Relaxed surfaces of MoWO6 (P21/m)

Miller indices refer to the conventional cell with roughly a = 7.8 Å, b = 3.7 Å, c = 7.0 Å, beta = 103.7°. A slab's termination, or an adsorbate's site, needn't be the most stable one. Unless it was free, the lattice is the bulk crystal's, which may come from another functional.

A (001) slab (4 Mo, 24 O and 4 W atoms), relaxed in r2SCAN+rVV10+U:
32
Lattice="3.7092 0 0 0 7.646 0 0 0 27.9695" pbc="T T F"
O 2.782 1.802 7.386
O 2.782 5.606 7.362
Mo 2.782 1.899 9.045
W 2.782 5.714 9.042
O 2.782 3.667 9.31
O 2.782 7.49 9.295
O 0.927 1.687 9.571
O 0.927 5.505 9.579
O 2.782 1.689 11.452
O 2.782 5.521 11.459
O 0.927 3.537 11.715
O 0.927 7.355 11.727
Mo 0.927 1.476 11.976
W 0.927 5.305 11.99
O 0.927 1.598 13.635
O 0.927 5.389 13.675
O 2.782 3.471 14.334
O 2.782 7.326 14.294
Mo 2.782 3.593 15.993
W 2.782 7.41 15.98
O 2.782 5.36 16.242
O 2.782 1.531 16.255
O 0.927 3.38 16.518
O 0.927 7.194 16.511
O 2.782 3.382 18.398
O 2.782 7.21 18.391
O 0.927 1.402 18.659
O 0.927 5.225 18.675
Mo 0.927 3.17 18.925
W 0.927 7.001 18.927
O 0.927 3.267 20.583
O 0.927 7.109 20.608

A (001) slab (6 Mo, 36 O and 6 W atoms), relaxed in r2SCAN+rVV10+U with the first 20 atoms held:
48
Lattice="3.7092 0 0 0 7.646 0 0 0 34.8893" pbc="T T F"
O 0.927 1.599 13.642
O 0.927 5.389 13.68
O 2.782 3.47 14.327
O 2.782 7.326 14.29
Mo 2.782 3.594 15.986
W 2.782 7.411 15.976
O 2.782 1.532 16.248
O 2.782 5.36 16.234
O 0.927 3.377 16.511
O 0.927 7.195 16.508
O 2.782 3.381 18.378
O 2.782 7.209 18.381
O 0.927 5.226 18.642
O 0.927 1.398 18.656
Mo 0.927 3.164 18.903
W 0.927 6.993 18.914
O 0.927 3.288 20.562
O 0.927 7.079 20.6
O 2.782 1.369 21.209
O 2.782 5.16 21.247
O 2.782 1.802 7.393
O 2.782 5.611 7.368
W 2.782 5.716 9.049
Mo 2.782 1.901 9.052
O 2.782 3.67 9.315
O 2.782 7.492 9.303
O 0.927 1.689 9.578
O 0.927 5.508 9.585
O 2.782 1.691 11.458
O 2.782 5.523 11.464
O 0.927 3.539 11.719
O 0.927 7.357 11.733
Mo 0.927 1.478 11.983
W 0.927 5.307 11.994
W 2.782 1.452 22.895
Mo 2.782 5.281 22.906
O 2.782 3.219 23.17
O 2.782 7.047 23.156
O 0.927 1.236 23.426
O 0.927 5.068 23.431
O 2.782 1.251 25.305
O 2.782 5.069 25.311
O 0.927 3.088 25.574
O 0.927 6.913 25.586
W 0.927 1.042 25.841
Mo 0.927 4.857 25.838
O 0.927 1.147 27.521
O 0.927 4.957 27.496
